Relaxed structures: Pnnm CaBr2(010) on P42/mnm SnO2(110)

3 cells of CaBr2(010) on 4 of SnO2(110), with [100] along [1-10]; the film is strained by +1.9% and −1.4% in the plane and −0.3% along its normal. The learned potential PET-MAD placed the film on the substrate, for up to three pairs of terminations. DFT then relaxed up to 6 Å on each side of the interface, with the rest of the substrate held and the rest of the film rigid, and the same atoms of each slab alone.

The interface (36 Br, 18 Ca, 96 O and 48 Sn atoms), relaxed in r2SCAN+rVV10:
198
Lattice="0 6.7203 0 -12.8193 0 0 0 0 53.76" pbc="T T F"
O -9.616 0 6.914
O -6.411 0 6.914
O -3.206 0 6.914
O -0.001 0 6.914
O -11.217 2.111 8.088
O -8.012 2.111 8.088
O -4.807 2.111 8.088
O -1.602 2.111 8.088
O -11.218 4.6 8.085
O -8.013 4.6 8.085
O -4.808 4.6 8.085
O -1.603 4.6 8.085
Sn -11.217 6.716 8.08
Sn -8.012 6.716 8.08
Sn -4.808 6.716 8.08
Sn -1.603 6.716 8.08
Sn -9.616 3.356 8.35
Sn -6.411 3.356 8.35
Sn -3.206 3.356 8.35
Sn -0.001 3.356 8.35
O -12.818 6.716 9.527
O -9.613 6.716 9.527
O -6.408 6.716 9.527
O -3.203 6.716 9.527
O -9.615 3.359 10.343
O -6.41 3.359 10.343
O -3.205 3.359 10.343
O 0 3.359 10.343
O -11.217 1.313 11.621
O -8.012 1.313 11.621
O -4.807 1.313 11.621
O -1.602 1.313 11.621
O -11.217 5.403 11.622
O -8.012 5.403 11.622
O -4.807 5.403 11.622
O -1.603 5.403 11.622
Sn -9.615 6.718 11.574
Sn -6.41 6.718 11.574
Sn -3.205 6.718 11.574
Sn 0 6.718 11.574
Sn -11.217 3.358 11.663
Sn -8.012 3.358 11.663
Sn -4.808 3.358 11.663
Sn -1.603 3.358 11.663
O -9.614 3.36 12.92
O -6.41 3.36 12.92
O -3.205 3.36 12.92
O 0 3.36 12.92
O -9.614 0 13.668
O -6.41 0 13.668
O -3.205 0 13.668
O 0 0 13.668
Sn -11.217 0 14.974
Sn -8.012 0 14.974
Sn -4.807 0 14.974
Sn -1.602 0 14.974
O -11.217 2.054 14.974
O -8.012 2.054 14.974
O -4.807 2.054 14.974
O -1.602 2.054 14.974
Sn -9.614 3.36 14.974
Sn -6.41 3.36 14.974
Sn -3.205 3.36 14.974
Sn 0 3.36 14.974
O -11.217 4.666 14.974
O -8.012 4.666 14.974
O -4.807 4.666 14.974
O -1.602 4.666 14.974
O -9.614 0 16.28
O -6.41 0 16.28
O -3.205 0 16.28
O 0 0 16.28
O -9.614 3.36 17.028
O -6.41 3.36 17.028
O -3.205 3.36 17.028
O 0 3.36 17.028
Sn -9.614 0 18.334
Sn -6.41 0 18.334
Sn -3.205 0 18.334
Sn 0 0 18.334
O -11.217 1.306 18.334
O -8.012 1.306 18.334
O -4.807 1.306 18.334
O -1.602 1.306 18.334
Sn -11.217 3.36 18.334
Sn -8.012 3.36 18.334
Sn -4.807 3.36 18.334
Sn -1.602 3.36 18.334
O -11.217 5.414 18.334
O -8.012 5.414 18.334
O -4.807 5.414 18.334
O -1.602 5.414 18.334
O -9.614 3.36 19.64
O -6.41 3.36 19.64
O -3.205 3.36 19.64
O 0 3.36 19.64
O -9.614 0 20.388
O -6.41 0 20.388
O -3.205 0 20.388
O 0 0 20.388
Sn -7.997 0.007 21.649
Sn -11.233 0.009 21.651
Sn -4.804 0.006 21.706
Sn -1.605 0.007 21.704
O -11.219 2.061 21.675
O -8.015 2.058 21.666
O -4.809 2.057 21.685
O -1.598 2.056 21.678
Sn -12.815 3.364 21.721
Sn -9.616 3.362 21.723
Sn -6.417 3.362 21.695
Sn -3.201 3.363 21.687
O -11.215 4.677 21.706
O -8.017 4.676 21.694
O -4.81 4.672 21.703
O -1.598 4.675 21.698
O -9.613 0.057 22.904
O -12.807 0.035 23.006
O -6.425 0.029 23.007
O -3.204 0.013 23.021
O -6.439 3.325 23.734
O -3.193 3.329 23.722
O -12.812 3.337 23.776
O -9.614 3.325 23.783
Sn -9.616 0.043 24.862
Sn -4.807 3.326 25.013
O -8.072 5.449 24.97
O -4.83 5.417 25.049
O -1.572 5.431 25.044
O -11.163 5.46 24.977
Sn -12.801 0.018 25.06
O -11.169 1.327 25.087
O -8.051 1.303 25.137
O -4.82 1.262 25.117
O -1.599 1.287 25.128
Sn -8.005 3.379 25.132
Sn -1.628 3.353 25.102
Sn -6.428 6.705 25.065
Sn -3.203 6.69 25.082
Sn -11.222 3.397 25.155
O -6.356 3.427 26.354
O -3.266 3.443 26.363
O -9.599 3.51 26.43
O -0.044 3.461 26.402
Br -12.239 6.677 27.643
Br -6.887 6.481 27.673
Br -3.13 6.512 27.713
Ca -4.987 4.171 28.102
Ca -0.911 4.294 28.349
Ca -9.279 4.276 28.502
Br -7.133 2.94 29.694
Br -2.974 2.921 29.745
Br -11.514 3.013 29.69
Br -9.423 6.353 30.493
Br -5.118 6.07 30.756
Br -0.867 6.075 30.802
Ca -3.013 0.939 31.87
Ca -11.571 0.994 31.879
Ca -7.219 0.961 31.864
Br -9.402 2.482 33.061
Br -5.129 2.482 33.061
Br -0.856 2.482 33.061
Br -11.538 5.843 34.09
Br -7.265 5.843 34.09
Br -2.992 5.843 34.09
Ca -9.402 4.331 35.294
Ca -5.129 4.331 35.294
Ca -0.856 4.331 35.294
Br -11.538 2.818 36.497
Br -7.265 2.818 36.497
Br -2.992 2.818 36.497
Br -9.402 6.179 37.527
Br -5.129 6.179 37.527
Br -0.856 6.179 37.527
Ca -11.538 0.971 38.731
Ca -7.265 0.971 38.731
Ca -2.992 0.971 38.731
Br -9.402 2.482 39.935
Br -5.129 2.482 39.935
Br -0.856 2.482 39.935
Br -11.538 5.843 40.964
Br -7.265 5.843 40.964
Br -2.992 5.843 40.964
Ca -9.4 4.325 42.161
Ca -5.127 4.325 42.161
Ca -0.854 4.325 42.161
Br -11.537 2.693 43.196
Br -7.264 2.693 43.196
Br -2.991 2.693 43.196
Br -9.398 5.944 44.549
Br -5.124 5.944 44.549
Br -0.851 5.944 44.549
Ca -11.533 1.007 45.493
Ca -7.26 1.007 45.493
Ca -2.987 1.007 45.493
Br -9.396 2.222 46.826
Br -5.123 2.222 46.826
Br -0.85 2.222 46.826

The strained slab of Pnnm CaBr2(010) alone (36 Br and 18 Ca atoms), relaxed in r2SCAN+rVV10:
54
Lattice="0 6.7203 0 -12.8193 0 0 0 0 33.6" pbc="T T F"
Br -11.543 5.45 6.918
Br -2.989 5.612 7.034
Br -7.273 5.717 7.103
Ca -9.4 4.424 8.382
Ca -0.863 4.4 8.381
Ca -5.139 4.452 8.394
Br -7.265 2.644 9.311
Br -3.008 2.638 9.324
Br -11.537 2.653 9.365
Br -9.415 6.116 10.678
Br -5.134 6.11 10.703
Br -0.858 6.122 10.66
Ca -11.546 1.015 11.729
Ca -7.275 1.025 11.713
Ca -2.996 1.024 11.718
Br -9.409 2.539 12.917
Br -5.136 2.539 12.917
Br -0.863 2.539 12.917
Br -11.546 5.899 13.946
Br -7.272 5.899 13.946
Br -2.999 5.899 13.946
Ca -9.409 4.387 15.15
Ca -5.136 4.387 15.15
Ca -0.863 4.387 15.15
Br -11.546 2.875 16.353
Br -7.273 2.875 16.353
Br -2.999 2.875 16.353
Br -9.409 6.236 17.383
Br -5.136 6.236 17.383
Br -0.863 6.236 17.383
Ca -11.546 1.027 18.587
Ca -7.272 1.027 18.587
Ca -2.999 1.027 18.587
Br -9.409 2.539 19.791
Br -5.136 2.539 19.791
Br -0.863 2.539 19.791
Br -11.546 5.899 20.82
Br -7.272 5.899 20.82
Br -2.999 5.899 20.82
Ca -9.408 4.382 22.017
Ca -5.135 4.382 22.017
Ca -0.862 4.382 22.017
Br -11.544 2.75 23.052
Br -7.271 2.75 23.052
Br -2.998 2.75 23.052
Br -9.405 6.001 24.405
Br -5.132 6.001 24.405
Br -0.859 6.001 24.405
Ca -11.54 1.063 25.348
Ca -7.267 1.063 25.348
Ca -2.994 1.063 25.348
Br -9.403 2.279 26.682
Br -5.13 2.279 26.682
Br -0.857 2.279 26.682
